Relaxed point defects in HgIn4As4Se (R3m)

Each is one defect in a periodic cell, named by the atoms that it adds and removes. Nearby atoms may have rearranged, and its site needn't be the most stable one. Unless it was free, the lattice is the bulk crystal's, which may come from another functional.

One interstitial C atom (As28CHg7In28Se7, charge +2), loosely relaxed in r2SCAN+rVV10:
71
Lattice="-8.6085 -7.4552 0 2.1521 -11.1828 0 0 -2.4851 17.6427" pbc="T T T"
Hg -4.705 -7.647 0.576
As -6.62 -11.473 2.24
As 1.786 -11.077 2.327
As -2.347 -11.162 2.498
As -0.004 -7.494 2.537
As -2.202 -3.724 2.489
As -4.349 -14.852 2.555
In -7.166 -9.066 2.807
As -4.301 -7.453 3.177
In -6.424 -16.172 3.433
In -0.219 -12.426 3.37
In -0.119 -5.052 3.417
In -4.451 -12.35 3.464
In -1.947 -8.838 3.583
In -4.341 -4.706 3.564
C -5.692 -8.216 4.133
As 0.079 -12.311 5.994
As -6.083 -8.434 5.968
As 0.124 -4.864 6.03
As -6.344 -16.095 6.073
As -4.274 -12.323 6.092
As -1.968 -8.603 6.177
As -4.158 -4.799 6.154
In 0.186 -2.321 6.72
In -6.39 -13.617 6.988
In -2.06 -13.484 6.99
In -4.058 -9.88 7.043
In 0.17 -9.897 7.03
In -2.002 -6.087 6.992
In -4.145 -17.133 7.064
As 0.09 -2.4 9.401
As -6.438 -13.633 9.615
As -2.116 -13.58 9.606
As -4.282 -9.874 9.636
As 0.058 -9.909 9.645
As -2.092 -6.155 9.611
As -4.253 -17.331 9.66
In -6.452 -11.14 10.434
In -2.061 -3.641 10.362
In -6.39 -18.641 10.465
In -4.256 -14.83 10.494
In -2.115 -11.116 10.494
In -4.235 -7.398 10.502
In 0.032 -7.436 10.513
As -2.137 -3.69 13.011
As -6.427 -18.653 13.094
As -4.305 -14.858 13.129
As -6.482 -11.154 13.081
As -2.17 -11.131 13.12
As -4.289 -7.424 13.14
As -0.026 -7.454 13.155
In -6.445 -16.169 13.885
In -2.129 -16.11 13.9
In -0.011 -12.411 13.872
In -0.018 -4.956 13.918
In -4.32 -12.371 13.95
In -6.421 -8.702 13.976
In -2.168 -8.692 14.059
Se -6.536 -16.309 16.49
Se -2.188 -16.128 16.519
Se -0.147 -12.352 16.471
Se -0.126 -4.989 16.529
Se -4.391 -12.331 16.585
Se -6.452 -8.734 16.614
Se -2.471 -8.85 16.67
Hg -6.509 -13.785 17.252
Hg 2.01 -13.603 17.372
Hg -2.258 -6.354 17.549
Hg -4.308 -17.395 17.625
Hg -2.229 -13.66 17.564
Hg -0.199 -9.876 17.617

One interstitial C atom (As28CHg7In28Se7, charge +4), loosely relaxed in r2SCAN+rVV10:
71
Lattice="-8.6085 -7.4552 0 2.1521 -11.1828 0 0 -2.4851 17.6427" pbc="T T T"
Hg -2.217 -3.745 0.048
As -6.451 -11.345 2.403
As -4.232 -14.9 2.478
As -2.137 -11.188 2.526
As -4.252 -7.425 2.527
As -0.136 -7.389 2.489
As -2.166 -3.701 2.592
As -6.358 -18.582 3.092
In -6.272 -8.912 3.145
In -6.505 -15.873 3.201
In -4.268 -12.447 3.317
In -2.169 -8.75 3.384
In -4.308 -4.984 3.438
In -0.013 -4.949 3.38
In -0.106 -12.466 3.539
C -5.889 -18.311 4.914
As -6.362 -16.674 5.821
As -6.834 -8.361 5.779
As -4.327 -12.482 5.977
As -2.092 -8.621 6.026
As -0.061 -4.906 6.017
As -0.209 -12.482 6.14
As -4.308 -5.003 6.072
In -0.058 -10.027 6.984
In -2.157 -6.172 7.019
In -0.168 -2.435 6.958
In -2.281 -13.779 7.055
In -6.514 -13.193 7.147
In -3.903 -10.145 7.068
In -4.156 -17.346 7.24
As -2.156 -13.647 9.645
As -4.34 -9.921 9.605
As 0.013 -9.922 9.594
As -2.15 -6.173 9.62
As 0.022 -2.467 9.563
As -6.458 -13.704 9.658
As -4.314 -17.386 9.791
In -6.487 -18.67 10.519
In -6.477 -11.196 10.496
In -2.138 -11.161 10.471
In -0.038 -7.466 10.481
In -4.26 -7.445 10.5
In -2.124 -3.692 10.479
In -4.259 -14.886 10.55
As -6.463 -18.67 13.138
As -6.461 -11.168 13.122
As -2.152 -11.158 13.096
As -4.278 -7.455 13.115
As 0.014 -7.462 13.1
As -2.128 -3.704 13.108
As -4.298 -14.897 13.153
In -6.442 -16.185 13.89
In -2.116 -16.151 13.886
In -4.292 -12.413 13.907
In -6.418 -8.688 13.939
In -2.129 -8.691 13.936
In 0.009 -4.998 13.926
In -0.022 -12.42 13.96
Se -2.11 -16.171 16.496
Se -6.421 -16.132 16.495
Se -4.202 -12.4 16.515
Se -2.118 -8.649 16.531
Se -0.045 -12.36 16.593
Se -6.325 -8.663 16.57
Se -0.002 -5.054 16.564
Hg -8.564 -9.936 16.804
Hg -6.319 -13.633 17.483
Hg -4.286 -17.315 17.559
Hg -2.142 -13.771 17.615
Hg -4.153 -9.978 17.621
Hg 0.065 -9.823 17.581

One interstitial C atom (As28CHg7In28Se7), loosely relaxed in r2SCAN+rVV10:
71
Lattice="-8.6085 -7.4552 0 2.1521 -11.1828 0 0 -2.4851 17.6427" pbc="T T T"
Hg -2.399 -11.141 0.004
Hg -6.476 -12.014 0.075
Hg -3.799 -15.117 0.2
Hg -0.465 -7.648 0.25
As -6.474 -18.632 2.505
As -6.462 -11.18 2.49
As -2.155 -3.719 2.546
As -2.166 -11.164 2.563
As -4.284 -7.447 2.551
As -4.282 -14.89 2.673
As -0.048 -7.431 2.73
In -6.452 -8.683 3.343
In -6.457 -16.18 3.378
In 0.001 -12.427 3.394
In -4.314 -12.376 3.452
In -2.192 -8.727 3.522
In -4.266 -4.987 3.461
In 0.012 -4.906 3.462
As -6.459 -16.127 6.035
As 0.007 -12.389 6.036
As -6.464 -8.683 6.006
As -4.313 -12.394 6.083
As -2.173 -8.685 6.143
As -4.301 -4.948 6.088
As -0.007 -4.922 6.093
In -4.31 -17.396 6.91
In -6.458 -13.654 6.927
In -2.134 -13.634 6.911
In 0.021 -9.924 6.94
In 0.008 -2.439 6.95
In -4.335 -9.921 6.969
In -2.146 -6.187 6.952
As -2.138 -13.607 9.544
As -4.308 -17.357 9.55
As -6.459 -13.619 9.562
As -4.32 -9.887 9.598
As 0.008 -9.898 9.575
As -2.154 -6.148 9.583
As 0.009 -2.403 9.589
In -4.281 -14.867 10.38
In -2.148 -11.137 10.433
In -4.299 -7.4 10.449
In -0.001 -7.416 10.421
In -2.133 -3.666 10.443
In -6.443 -18.569 10.512
In -6.463 -11.145 10.455
As -4.25 -14.77 13.009
As -0.023 -7.323 13.047
As -6.438 -18.424 13.144
As -0.007 -14.781 13.086
As -6.463 -11.092 13.09
As -2.13 -11.087 13.079
As -4.294 -7.375 13.09
In -2.149 -16.074 13.898
In -4.274 -12.32 13.936
In 0.048 -12.298 13.942
In -6.466 -8.601 13.918
In -2.115 -8.622 13.925
In -0.025 -4.863 13.942
In -6.421 -15.858 13.961
C -6.452 -15.955 16.16
Se -2.074 -16.117 16.52
Se -4.542 -12.553 16.517
Se -0.132 -12.525 16.548
Se -6.381 -8.779 16.536
Se -2.205 -8.67 16.541
Se 0.175 -5.027 16.526
Se -6.485 -17.688 16.629
Hg -4.293 -10.142 17.629
Hg -1.975 -6.117 17.623
Hg -0.036 -2.574 17.578

One interstitial C atom (As28CHg7In28Se7, charge -2), loosely relaxed in r2SCAN+rVV10:
71
Lattice="-8.6085 -7.4552 0 2.1521 -11.1828 0 0 -2.4851 17.6427" pbc="T T T"
Hg -2.227 -11.522 0.024
Hg 2.069 -11.2 0.035
Hg 0.078 -7.496 0.055
As -4.343 -14.874 2.514
As -4.335 -7.399 2.507
As -2.178 -3.674 2.518
As -6.507 -18.628 2.604
As -2.19 -11.155 2.568
As -6.452 -11.141 2.561
As 0.005 -7.43 2.622
In -6.455 -8.651 3.403
In -2.195 -8.648 3.395
In -4.323 -4.919 3.373
In -0.009 -4.918 3.383
In -6.444 -16.154 3.478
In -4.315 -12.425 3.453
In -0.047 -12.41 3.47
As -6.464 -8.59 6.038
As -4.347 -4.868 6.002
As -0.032 -4.873 6.034
As -6.444 -16.134 6.137
As -4.322 -12.389 6.101
As -0.027 -12.348 6.104
As -2.188 -8.606 6.052
In -6.508 -13.622 6.922
In -4.337 -9.874 6.902
In -2.201 -6.103 6.913
In 0.02 -2.401 6.947
In -2.145 -13.617 7.022
In -0.052 -9.861 6.994
In -4.237 -17.335 7.088
As -4.426 -10.225 9.528
As -8.343 -9.46 9.527
As -2.114 -5.696 9.537
As -6.668 -13.7 9.554
As -2.12 -13.742 9.648
As -0.238 -9.882 9.606
As -3.534 -17.256 9.67
In -6.251 -17.968 10.297
In -4.489 -14.896 10.362
In -2.214 -11.303 10.439
In -0.275 -7.402 10.436
C -3.813 -6.04 10.402
In -1.801 -3.212 10.419
In -6.657 -11.231 10.471
In -4.257 -8.139 10.949
In -1.974 -16.375 12.515
As -6.498 -18.72 12.986
As -4.261 -15.027 13
As -2.034 -3.7 13.009
As -6.462 -11.276 13.124
As -2.163 -11.252 13.103
As -0.023 -7.554 13.092
As -4.371 -7.648 13.497
In -6.406 -16.284 13.899
In -4.273 -12.567 13.919
In -0.002 -12.454 14.009
In 0.005 -5.083 13.954
In -6.635 -8.821 14.077
In -2.104 -8.824 14.096
Se -2.199 -16.15 16.157
Se -6.46 -16.147 16.519
Se -4.307 -12.485 16.532
Se -0.11 -12.466 16.613
Se -0.083 -4.987 16.563
Se -6.538 -8.703 16.668
Se -2.099 -8.686 16.68
Hg -4.144 -17.235 17.582
Hg -6.516 -13.648 17.628
Hg -4.299 -9.994 17.565
Hg -2.451 -6.044 17.606

One interstitial C atom (As28CHg7In28Se7, charge -1, atomic moments summing to 0.6 μB), loosely relaxed in r2SCAN+rVV10:
71
Lattice="-8.6085 -7.4552 0 2.1521 -11.1828 0 0 -2.4851 17.6427" pbc="T T T"
Hg -6.455 -11.919 0.051
Hg -4.184 -15.316 0.2
Hg -0.185 -7.749 0.244
As -6.491 -18.594 2.5
As -6.48 -11.162 2.488
As -2.188 -11.158 2.548
As -4.306 -7.424 2.535
As -2.169 -3.692 2.526
As -4.304 -14.877 2.691
As -0.072 -7.431 2.75
In -6.477 -8.663 3.329
In -6.472 -16.154 3.439
In -4.331 -12.358 3.446
In -0.012 -12.401 3.38
In -4.277 -4.961 3.441
In -0.01 -4.898 3.439
In -2.225 -8.715 3.5
As 0.012 -12.373 6.026
As -6.467 -8.671 6.004
As -6.462 -16.127 6.086
As -4.317 -12.38 6.083
As -2.184 -8.677 6.133
As -4.307 -4.936 6.078
As -0.014 -4.908 6.082
In -4.299 -17.393 6.93
In -6.465 -13.638 6.927
In -2.126 -13.619 6.898
In -2.154 -6.175 6.943
In -4.34 -9.909 6.98
In 0 -9.916 6.952
In 0.005 -2.428 6.958
As -2.115 -13.587 9.529
As -4.297 -17.361 9.566
As -6.458 -13.613 9.56
As -4.321 -9.886 9.612
As 0.014 -9.892 9.582
As -2.163 -6.141 9.573
As 0.007 -2.403 9.599
In -4.257 -14.853 10.348
In -0.01 -7.404 10.409
In -6.44 -18.569 10.541
In -6.465 -11.146 10.474
In -2.139 -11.124 10.453
In -4.29 -7.402 10.482
In -2.135 -3.668 10.47
As -4.181 -14.741 12.96
As -0.028 -7.306 13.02
As 0.004 -14.767 13.107
As -6.447 -11.087 13.102
As -2.093 -11.069 13.094
As -4.278 -7.378 13.121
As -6.427 -18.382 13.168
In -2.131 -16.072 13.945
In -6.377 -15.754 13.914
In -4.24 -12.309 13.938
In 0.076 -12.284 13.999
In -6.47 -8.59 13.953
In -2.09 -8.614 13.969
In -0.011 -4.86 13.95
C -6.365 -15.753 16.076
Se -6.532 -17.56 16.504
Se -2.261 -16.315 16.547
Se -4.449 -12.533 16.515
Se -6.342 -8.978 16.531
Se 0.104 -5.065 16.531
Se -0.186 -12.69 16.563
Se -2.048 -8.717 16.58
Hg -2.413 -13.835 17.623
Hg -4.116 -10.139 17.61
Hg -2.101 -6.137 17.581
Hg -0.051 -2.609 17.563

One interstitial C atom (As28CHg7In28Se7, charge +1, atomic moments summing to 0.5 μB), loosely relaxed in r2SCAN+rVV10:
71
Lattice="-8.6085 -7.4552 0 2.1521 -11.1828 0 0 -2.4851 17.6427" pbc="T T T"
Hg -4.309 -14.917 0.005
Hg -0.199 -7.389 0.012
Hg -4.708 -7.668 0.605
As -6.615 -11.464 2.253
As 1.794 -11.079 2.31
As -2.325 -11.163 2.53
As -2.194 -3.712 2.511
As -4.353 -14.844 2.573
As -0.004 -7.505 2.567
In -7.141 -9.049 2.812
As -4.321 -7.408 3.195
In -6.415 -16.186 3.437
In -0.195 -12.425 3.374
In -0.112 -5.053 3.411
In -4.443 -12.345 3.46
In -2.037 -8.785 3.543
In -4.339 -4.753 3.537
C -5.717 -8.211 4.158
As 0.101 -12.308 5.999
As -6.089 -8.436 6.009
As 0.115 -4.865 6.028
As -6.346 -16.087 6.078
As -4.244 -12.334 6.089
As -1.989 -8.615 6.159
As -4.173 -4.799 6.151
In 0.213 -2.321 6.716
In -4.155 -17.191 7.045
In -6.378 -13.609 6.962
In -2.029 -13.508 6.978
In -4.103 -9.887 7.025
In 0.153 -9.882 7
In -2.022 -6.102 6.962
As 0.094 -2.401 9.403
As -6.432 -13.626 9.601
As -2.109 -13.572 9.603
As -4.271 -9.876 9.634
As 0.062 -9.903 9.627
As -2.092 -6.154 9.592
As -4.249 -17.318 9.657
In -6.386 -18.633 10.449
In -6.441 -11.136 10.434
In -2.059 -3.643 10.358
In -4.252 -14.827 10.487
In -2.107 -11.112 10.492
In -4.234 -7.395 10.494
In 0.035 -7.431 10.497
As -2.14 -3.689 13.01
As -6.431 -18.655 13.082
As -4.305 -14.849 13.125
As -6.482 -11.151 13.083
As -2.169 -11.129 13.119
As -0.023 -7.453 13.145
As -4.283 -7.423 13.137
In -6.444 -16.17 13.879
In -2.134 -16.108 13.908
In -0.012 -12.411 13.876
In -0.018 -4.955 13.92
In -4.32 -12.368 13.959
In -6.422 -8.694 13.975
In -2.163 -8.691 14.068
Se -6.539 -16.331 16.478
Se -2.188 -16.128 16.522
Se -0.164 -12.352 16.469
Se -0.117 -4.99 16.526
Se -4.4 -12.344 16.588
Se -6.446 -8.734 16.605
Se -2.465 -8.844 16.676
Hg -6.511 -13.817 17.276
Hg 2.006 -13.589 17.36
Hg -2.24 -13.661 17.603
Hg -2.253 -6.343 17.576

One interstitial C atom (As28CHg7In28Se7, charge +3, atomic moments summing to 0.6 μB), loosely relaxed in r2SCAN+rVV10:
71
Lattice="-8.6085 -7.4552 0 2.1521 -11.1828 0 0 -2.4851 17.6427" pbc="T T T"
Hg -2.132 -11.282 0.032
Hg -2.249 -3.751 0.065
As -4.212 -14.901 2.466
As -6.442 -11.338 2.46
As -4.228 -7.45 2.547
As -0.074 -7.405 2.489
As -2.109 -11.193 2.577
As -2.175 -3.715 2.606
As -6.312 -18.6 3.16
In -6.454 -15.922 3.209
In -6.248 -8.903 3.217
In -4.25 -12.466 3.341
In -2.117 -8.736 3.4
In -4.308 -5.007 3.44
In -0.022 -4.966 3.383
In -0.019 -12.461 3.519
C -5.831 -18.332 5.002
As -6.295 -16.64 5.833
As -6.795 -8.439 5.908
As -4.32 -12.406 5.992
As -2.086 -8.621 6.031
As -0.035 -4.936 6.022
As -0.139 -12.461 6.131
As -4.285 -4.952 6.075
In -4.172 -9.913 6.898
In -2.242 -13.687 7.024
In 0.004 -9.986 6.953
In -2.141 -6.174 6.987
In -0.13 -2.473 6.981
In -6.476 -13.263 7.111
In -4.1 -17.331 7.247
As -4.368 -9.917 9.527
As -6.469 -13.703 9.647
As -2.17 -13.654 9.627
As -0.007 -9.92 9.575
As -2.178 -6.188 9.602
As -0.011 -2.491 9.591
As -4.332 -17.395 9.795
In -2.169 -11.155 10.404
In -6.517 -18.677 10.499
In -4.275 -14.888 10.532
In -6.475 -11.185 10.479
In -4.28 -7.477 10.492
In -0.052 -7.467 10.465
In -2.153 -3.717 10.479
As -2.172 -11.161 13.049
As -6.47 -18.668 13.127
As -4.303 -14.901 13.141
As -6.462 -11.182 13.111
As -4.282 -7.464 13.109
As -0.002 -7.469 13.089
As -2.138 -3.714 13.108
In -6.45 -16.182 13.887
In -2.126 -16.159 13.887
In -4.291 -12.417 13.912
In -0.041 -12.418 13.931
In -6.426 -8.697 13.927
In -2.138 -8.711 13.94
In 0.004 -5.006 13.922
Se -2.12 -16.157 16.494
Se -6.446 -16.106 16.494
Se -4.209 -12.423 16.521
Se -2.147 -8.662 16.535
Se -0.061 -12.361 16.566
Se -6.341 -8.655 16.561
Se -0.019 -5.058 16.563
Hg -8.576 -9.939 16.797
Hg -6.337 -13.608 17.549
Hg -4.313 -17.291 17.554
Hg -4.196 -10.007 17.636
Hg 0.042 -9.826 17.578

One interstitial Ni atom (As28Hg7In28NiSe7, charge +2, atomic moments summing to 1.5 μB), loosely relaxed in r2SCAN+rVV10:
71
Lattice="-8.6085 -7.4552 0 2.1521 -11.1828 0 0 -2.4851 17.6427" pbc="T T T"
Hg -2.139 -11.206 0.005
As -6.368 -18.603 2.502
As -4.345 -14.993 2.501
As -6.434 -11.248 2.541
As -4.384 -7.396 2.476
As -0.076 -7.44 2.549
As -2.16 -11.169 2.567
As -2.121 -3.667 2.555
Ni -6.447 -6.199 2.659
In -4.272 -12.459 3.493
In 0.01 -12.376 3.49
In -6.416 -8.828 3.543
In -2.208 -8.693 3.496
In -0.004 -4.966 3.465
In -6.588 -16.1 3.556
In -4.209 -4.894 3.555
As -4.306 -12.441 6.114
As 0.016 -12.398 6.111
As -6.458 -8.708 6.141
As -2.187 -8.68 6.115
As -0.004 -4.964 6.093
As -6.478 -16.14 6.151
As -4.295 -4.949 6.152
In -4.303 -17.397 6.962
In -6.466 -13.655 7
In -2.134 -13.645 7
In -4.302 -9.965 7.004
In -0.027 -9.93 6.997
In -2.131 -6.209 7.002
In -0.007 -2.502 6.997
As -4.307 -17.389 9.595
As -6.461 -13.66 9.621
As -2.149 -13.653 9.625
As -4.308 -9.941 9.627
As -0.019 -9.925 9.62
As -2.151 -6.2 9.622
As -0.005 -2.475 9.618
In -6.458 -18.629 10.455
In -4.299 -14.916 10.464
In -6.459 -11.187 10.477
In -2.151 -11.183 10.495
In -4.301 -7.454 10.46
In 0.001 -7.452 10.484
In -2.146 -3.725 10.482
As -6.464 -18.629 13.091
As -4.306 -14.91 13.102
As -6.459 -11.182 13.11
As -2.151 -11.177 13.128
As -0.001 -7.451 13.119
As -4.3 -7.445 13.096
As -2.15 -3.725 13.119
In -6.45 -16.16 13.934
In -2.148 -16.156 13.935
In -4.3 -12.433 13.929
In 0.011 -12.432 13.937
In -6.452 -8.696 13.894
In -2.15 -8.697 13.941
In 0.008 -4.976 13.946
Se -4.294 -12.456 16.546
Se -6.451 -8.703 16.502
Se -2.15 -16.155 16.553
Se -6.464 -16.149 16.551
Se -0.001 -12.441 16.555
Se -2.13 -8.707 16.559
Se -0.014 -4.992 16.561
Hg -4.289 -9.974 17.533
Hg -4.303 -17.41 17.556
Hg -6.457 -13.662 17.617
Hg -8.594 -9.957 17.559
Hg 0.034 -9.976 17.626
Hg -2.174 -6.245 17.633

One interstitial Ni atom (As28Hg7In28NiSe7, charge +4), loosely relaxed in r2SCAN+rVV10:
71
Lattice="-8.6085 -7.4552 0 2.1521 -11.1828 0 0 -2.4851 17.6427" pbc="T T T"
As -6.45 -18.634 2.503
As -4.391 -14.884 2.514
As -6.447 -11.163 2.539
As -2.237 -11.16 2.516
As -4.334 -7.486 2.501
As -0.042 -7.501 2.526
In -0.04 -12.28 3.324
In -4.478 -5.042 3.324
As -2.189 -3.731 3.285
In -6.494 -16.174 3.386
In -4.33 -12.441 3.425
In -6.479 -8.699 3.395
In -2.194 -8.698 3.399
In 0.094 -5.049 3.356
Ni -2.08 -3.745 5.635
As -6.447 -16.153 6.023
As -0.034 -12.528 6.016
As -2.137 -8.734 6.024
As -6.399 -8.646 6.025
As -4.205 -4.909 6.007
As 0.006 -4.942 6.05
As -4.344 -12.405 6.053
In -4.323 -17.373 6.991
In -6.436 -13.692 7.004
In -4.294 -9.928 6.978
In 0.02 -9.886 6.99
In -2.128 -6.288 7.005
In 0.082 -2.379 7.012
In -2.253 -13.612 7.057
As -4.268 -17.373 9.592
As -6.456 -13.668 9.607
As -2.144 -13.662 9.641
As 0.01 -9.955 9.589
As -4.297 -9.923 9.588
As -2.138 -6.212 9.602
As 0.018 -2.477 9.605
In -6.432 -18.63 10.453
In -4.3 -14.908 10.485
In -6.432 -11.182 10.462
In -2.157 -11.167 10.469
In -4.284 -7.456 10.484
In 0.01 -7.457 10.478
In -2.13 -3.731 10.469
As -6.444 -18.628 13.073
As -4.317 -14.899 13.103
As -6.436 -11.166 13.083
As -2.145 -11.189 13.09
As -4.283 -7.436 13.112
As -0.006 -7.448 13.107
As -2.141 -3.74 13.1
In -6.46 -16.158 13.906
In -2.164 -16.135 13.928
In -4.294 -12.424 13.92
In 0.019 -12.437 13.879
In -6.439 -8.687 13.893
In -2.141 -8.725 13.923
In 0.039 -4.957 13.917
Se -6.422 -16.181 16.514
Se -4.327 -12.444 16.525
Se -0.016 -12.386 16.493
Se -6.486 -8.73 16.502
Se -2.217 -16.096 16.571
Se -2.161 -8.801 16.561
Se 0.094 -4.94 16.556
Hg -2.142 -6.229 16.805
Hg -4.31 -17.503 17.605
Hg -6.397 -13.772 17.631
Hg -2.129 -13.569 17.608
Hg 2.077 -13.611 17.588
Hg -4.396 -9.991 17.586
Hg 0.096 -9.93 17.621

One interstitial Ni atom (As28Hg7In28NiSe7, charge +1, atomic moments summing to 0.8 μB), relaxed in r2SCAN+rVV10:
71
Lattice="-8.6085 -7.4552 0 2.1521 -11.1828 0 0 -2.4851 17.6427" pbc="T T T"
Hg -2.14 -11.209 0.023
Hg 0.025 -7.492 0.008
Hg -2.18 -3.765 0.017
As -6.377 -18.602 2.521
As -4.357 -14.984 2.513
As -4.365 -7.403 2.497
As -6.431 -11.232 2.558
As -2.182 -11.171 2.583
As -0.07 -7.441 2.57
As -2.123 -3.657 2.579
Ni -6.386 -6.224 2.69
In 0.002 -4.963 3.448
In -6.563 -16.109 3.534
In -4.287 -12.474 3.483
In 0.016 -12.349 3.467
In -6.447 -8.807 3.527
In -2.211 -8.686 3.467
In -4.241 -4.854 3.536
As -6.476 -16.137 6.141
As -4.304 -12.436 6.11
As 0.013 -12.397 6.099
As -6.458 -8.707 6.137
As -2.177 -8.681 6.1
As -0.001 -4.957 6.085
As -4.291 -4.943 6.143
In -4.298 -17.394 6.946
In -6.463 -13.653 6.989
In -2.129 -13.643 6.993
In -4.295 -9.956 6.989
In -0.021 -9.93 6.989
In -2.127 -6.208 6.982
In -0.005 -2.494 6.988
As -4.306 -17.39 9.585
As -6.459 -13.662 9.614
As -2.149 -13.653 9.622
As -4.306 -9.942 9.617
As -0.015 -9.928 9.616
As -2.148 -6.203 9.61
As -0.006 -2.477 9.614
In -6.455 -18.631 10.455
In -4.296 -14.92 10.461
In -6.456 -11.187 10.472
In -2.149 -11.183 10.494
In -4.299 -7.455 10.453
In 0.005 -7.453 10.479
In -2.146 -3.73 10.477
As -6.465 -18.632 13.093
As -4.308 -14.914 13.101
As -6.459 -11.186 13.106
As -2.154 -11.177 13.126
As -0.002 -7.453 13.114
As -4.302 -7.448 13.091
As -2.152 -3.728 13.115
In -6.453 -16.162 13.944
In -2.148 -16.159 13.941
In -4.3 -12.438 13.935
In 0.008 -12.434 13.943
In -6.452 -8.7 13.903
In -2.15 -8.696 13.948
In 0.007 -4.979 13.952
Se -4.299 -12.463 16.546
Se -6.451 -8.711 16.507
Se -6.469 -16.153 16.555
Se -2.153 -16.159 16.553
Se -0.006 -12.441 16.556
Se -2.134 -8.706 16.559
Se -0.021 -4.994 16.562
Hg -4.304 -17.419 17.575
Hg -6.464 -13.665 17.634
Hg -8.597 -9.959 17.584
Hg -4.288 -9.983 17.56

One interstitial Ni atom (As28Hg7In28NiSe7, charge +3, atomic moments summing to 0.8 μB), loosely relaxed in r2SCAN+rVV10:
71
Lattice="-8.6085 -7.4552 0 2.1521 -11.1828 0 0 -2.4851 17.6427" pbc="T T T"
As -6.342 -18.593 2.488
As -4.361 -15.027 2.476
As -6.432 -11.253 2.532
As -4.402 -7.398 2.46
As -0.074 -7.447 2.545
As -2.171 -11.161 2.556
As -2.119 -3.664 2.557
Ni -6.424 -6.219 2.674
In -4.275 -12.452 3.5
In 0.005 -12.35 3.48
In -2.226 -8.672 3.49
In -0.007 -4.966 3.468
In -6.588 -16.081 3.577
In -6.436 -8.832 3.558
In -4.233 -4.853 3.566
As -4.307 -12.453 6.114
As 0.015 -12.402 6.099
As -2.193 -8.686 6.107
As -0.004 -4.969 6.092
As -6.48 -16.149 6.163
As -6.461 -8.718 6.15
As -4.295 -4.955 6.157
In -4.305 -17.402 6.969
In -6.473 -13.658 7.01
In -2.135 -13.648 7.006
In -4.307 -9.971 7.009
In -0.042 -9.937 6.997
In -2.133 -6.215 7.002
In -0.018 -2.506 7.001
As -4.304 -17.39 9.597
As -6.459 -13.66 9.625
As -2.145 -13.652 9.626
As -4.306 -9.942 9.627
As -0.02 -9.924 9.617
As -2.147 -6.198 9.618
As -0.007 -2.476 9.617
In -6.462 -18.625 10.453
In -4.3 -14.914 10.467
In -6.464 -11.183 10.479
In -2.153 -11.181 10.501
In -0.002 -7.451 10.488
In -4.3 -7.45 10.463
In -2.149 -3.724 10.49
As -6.461 -18.623 13.087
As -4.301 -14.905 13.103
As -6.456 -11.177 13.108
As -2.146 -11.172 13.13
As -4.295 -7.439 13.096
As 0.002 -7.444 13.119
As -2.146 -3.72 13.122
In -6.451 -16.152 13.935
In -2.147 -16.148 13.94
In -4.301 -12.425 13.928
In 0.012 -12.424 13.941
In -6.452 -8.688 13.891
In -2.149 -8.691 13.947
In 0.009 -4.969 13.949
Se -4.29 -12.462 16.544
Se -6.442 -8.71 16.498
Se -6.463 -16.153 16.551
Se -2.145 -16.158 16.558
Se 0.007 -12.442 16.557
Se -2.123 -8.705 16.563
Se -0.008 -4.998 16.564
Hg -4.298 -17.42 17.532
Hg -8.585 -9.968 17.545
Hg -4.274 -9.988 17.521
Hg -6.45 -13.674 17.608
Hg -2.13 -13.697 17.639
Hg 0.036 -9.981 17.625
Hg -2.168 -6.248 17.64
